Relaxed structures: ZrSe2 on MoSTe

In the stack, the two sheets are strained by up to about 3% to share a cell.

The stack (Mo4S4Se6Te4Zr3), relaxed in r2SCAN+rVV10:
21
Lattice="6.6418 0 0 -3.3209 5.7519 0 0 0 24.1524" pbc="T T F"
S -0.001 1.917 6.989
S 3.321 1.918 6.989
S -1.66 4.794 6.989
S 1.661 4.792 6.989
Mo -0.001 0.001 8.465
Mo 3.323 0.001 8.465
Mo -1.661 2.877 8.465
Mo 1.66 2.874 8.466
Te -0.004 1.918 10.375
Te 3.322 1.918 10.377
Te -1.659 4.798 10.368
Te 1.661 4.788 10.372
Se 4.738 0.173 14.03
Se 1.419 2.089 14.028
Se -1.904 4 14.034
Zr 0.309 0.17 15.588
Zr 3.631 2.087 15.592
Zr 0.31 4.004 15.589
Se 2.524 0.17 17.138
Se -0.796 2.087 17.139
Se 2.523 4.005 17.138
